Relaxed structures: Fm-3m Pt(111) on P63/mmc AuSn(0001)

7 cells of Pt(111) on 3 of AuSn(0001), with [2-31] along [1-100]; the film is strained by +2.0% and +2.0% in the plane and −2.4% along its normal. The learned potential PET-MAD placed the film on the substrate, for up to three pairs of terminations. DFT then relaxed up to 6 Å on each side of the interface, with the rest of the substrate held and the rest of the film rigid, and the same atoms of each slab alone.

The interface (Au15Pt42Sn15), relaxed in r2SCAN+rVV10:
72
Lattice="0 7.5072 0 -6.5014 -3.7536 0 0 0 40.32" pbc="T T F"
Au -4.341 -0.011 7.307
Au -2.173 3.743 7.307
Au -0.006 7.496 7.307
Sn -2.172 1.244 8.479
Sn -4.339 4.998 8.479
Sn -0.005 4.998 8.479
Au -6.499 -3.75 10.117
Au -4.332 0.003 10.117
Au -2.164 3.757 10.117
Sn -6.499 -1.25 11.475
Sn -2.165 -1.25 11.475
Sn -4.332 2.504 11.475
Au -4.334 0 12.916
Au 0 0 12.916
Au -2.167 3.754 12.916
Sn -4.334 -2.502 14.312
Sn -2.167 1.251 14.312
Sn 0 5.005 14.312
Au -4.356 0.013 15.719
Au -2.162 3.767 15.712
Au -0.005 7.501 15.71
Sn -6.498 -1.249 17.098
Sn -4.318 2.498 17.094
Sn -2.151 6.262 17.096
Au -6.452 -3.701 18.551
Au -4.243 -0.045 18.57
Au -2.187 3.714 18.558
Sn -6.474 1.245 19.529
Sn -4.295 4.989 19.838
Sn -2.118 1.242 19.869
Pt -4.597 -0.865 21.909
Pt -5.527 3.89 21.926
Pt -2.68 4.46 21.908
Pt -1.792 -0.389 21.962
Pt -6.435 1.241 22.04
Pt -3.668 1.796 21.968
Pt -0.843 2.321 21.966
Pt -6.118 -0.39 24.231
Pt -3.35 0.168 24.221
Pt -0.552 0.692 24.226
Pt -5.187 2.324 24.235
Pt -2.405 2.858 24.222
Pt -4.266 4.994 24.189
Pt -1.501 5.532 24.232
Pt -5.809 -1.986 26.424
Pt -3.036 -1.443 26.424
Pt -4.884 0.707 26.427
Pt -2.102 1.24 26.428
Pt -3.955 3.393 26.423
Pt -1.168 3.913 26.427
Pt -0.249 6.6 26.429
Pt -4.58 -0.907 28.609
Pt -1.794 -0.37 28.609
Pt -6.438 1.238 28.609
Pt -3.652 1.775 28.609
Pt -0.865 2.311 28.609
Pt -5.509 3.919 28.609
Pt -2.723 4.456 28.609
Pt -6.131 -0.371 30.801
Pt -3.345 0.165 30.801
Pt -0.559 0.701 30.801
Pt -5.203 2.31 30.801
Pt -2.416 2.846 30.801
Pt -4.274 4.991 30.801
Pt -1.488 5.527 30.801
Pt -5.827 -1.981 33.033
Pt -3.041 -1.444 33.033
Pt -4.899 0.7 33.033
Pt -2.112 1.237 33.033
Pt -3.97 3.382 33.033
Pt -1.184 3.918 33.033
Pt -0.255 6.599 33.033

The strained slab of Fm-3m Pt(111) alone (Pt42), relaxed in r2SCAN+rVV10:
42
Lattice="0 7.5072 0 -6.5014 -3.7536 0 0 0 25.6" pbc="T T F"
Pt -5.895 -2.114 7.299
Pt -3.109 -1.578 7.299
Pt -4.966 0.567 7.299
Pt -2.18 1.103 7.299
Pt -4.037 3.248 7.299
Pt -1.251 3.785 7.299
Pt -0.322 6.466 7.299
Pt -4.659 -1.042 9.534
Pt -1.873 -0.505 9.534
Pt -3.731 1.639 9.534
Pt -0.944 2.176 9.534
Pt -5.588 3.784 9.534
Pt -2.802 4.321 9.534
Pt -0.015 4.857 9.534
Pt -6.204 -0.504 11.717
Pt -3.418 0.032 11.717
Pt -0.632 0.569 11.717
Pt -5.276 2.177 11.717
Pt -2.489 2.714 11.717
Pt -4.347 4.859 11.717
Pt -1.561 5.395 11.717
Pt -5.895 -2.114 13.897
Pt -3.108 -1.578 13.897
Pt -4.966 0.567 13.897
Pt -2.18 1.103 13.897
Pt -4.037 3.248 13.897
Pt -1.251 3.784 13.897
Pt -0.322 6.465 13.897
Pt -4.66 -1.042 16.09
Pt -1.873 -0.506 16.09
Pt -3.731 1.639 16.09
Pt -0.945 2.175 16.09
Pt -5.588 3.784 16.09
Pt -2.802 4.32 16.09
Pt -0.016 4.856 16.09
Pt -6.213 -0.507 18.322
Pt -3.427 0.029 18.322
Pt -0.64 0.565 18.322
Pt -5.284 2.174 18.322
Pt -2.498 2.71 18.322
Pt -4.356 4.855 18.322
Pt -1.569 5.391 18.322

The interface (Au15Pt42Sn15), relaxed in r2SCAN+rVV10:
72
Lattice="0 7.5072 0 -6.5014 -3.7536 0 0 0 40.32" pbc="T T F"
Sn -4.341 -2.502 7.424
Sn -2.174 1.251 7.424
Sn -0.007 5.005 7.424
Au -4.341 0 8.61
Au -0.006 0 8.61
Au -2.173 3.754 8.61
Sn -2.17 -1.251 10.058
Sn -4.337 2.502 10.058
Sn -0.003 2.502 10.058
Au -4.337 -0.001 11.488
Au -0.003 0 11.488
Au -2.17 3.753 11.488
Sn -4.334 -2.502 12.896
Sn -2.167 1.251 12.896
Sn 0 5.005 12.896
Au -4.334 0 14.293
Au 0 0 14.293
Au -2.167 3.754 14.293
Sn -4.316 2.527 15.543
Sn -6.44 -1.29 15.634
Sn -2.067 6.287 15.674
Au -4.06 0.225 17.096
Au -1.924 3.71 17.107
Au -6.381 2.3 17.389
Sn -4.716 -2.699 17.663
Sn -2.451 1.422 19.052
Au -6.476 -3.419 19.575
Au -4.47 -0.804 19.598
Au -2.903 4.137 19.611
Sn -0.094 4.791 19.744
Pt -2.182 1.062 21.668
Pt -5.868 -2.088 21.833
Pt -3.091 -1.626 21.841
Pt -4.937 0.581 21.872
Pt -4.08 3.213 21.856
Pt -1.293 3.705 21.851
Pt -0.346 6.437 21.867
Pt -4.675 -1.065 24.092
Pt -1.896 -0.509 24.066
Pt -3.711 1.62 24.077
Pt -0.956 2.136 24.068
Pt -5.596 3.762 24.091
Pt -2.813 4.309 24.101
Pt -0.029 4.832 24.104
Pt -6.221 -0.528 26.295
Pt -3.432 0.012 26.284
Pt -0.648 0.543 26.281
Pt -5.281 2.155 26.289
Pt -2.494 2.689 26.284
Pt -4.362 4.838 26.298
Pt -1.573 5.378 26.293
Pt -5.908 -2.136 28.473
Pt -3.122 -1.6 28.473
Pt -4.979 0.545 28.473
Pt -2.193 1.081 28.473
Pt -4.051 3.226 28.473
Pt -1.264 3.762 28.473
Pt -0.336 6.443 28.473
Pt -4.673 -1.064 30.666
Pt -1.887 -0.528 30.666
Pt -3.744 1.617 30.666
Pt -0.958 2.153 30.666
Pt -5.602 3.761 30.666
Pt -2.815 4.298 30.666
Pt -0.029 4.834 30.666
Pt -6.226 -0.529 32.898
Pt -3.44 0.007 32.898
Pt -0.654 0.543 32.898
Pt -5.298 2.152 32.898
Pt -2.511 2.688 32.898
Pt -4.369 4.833 32.898
Pt -1.583 5.369 32.898
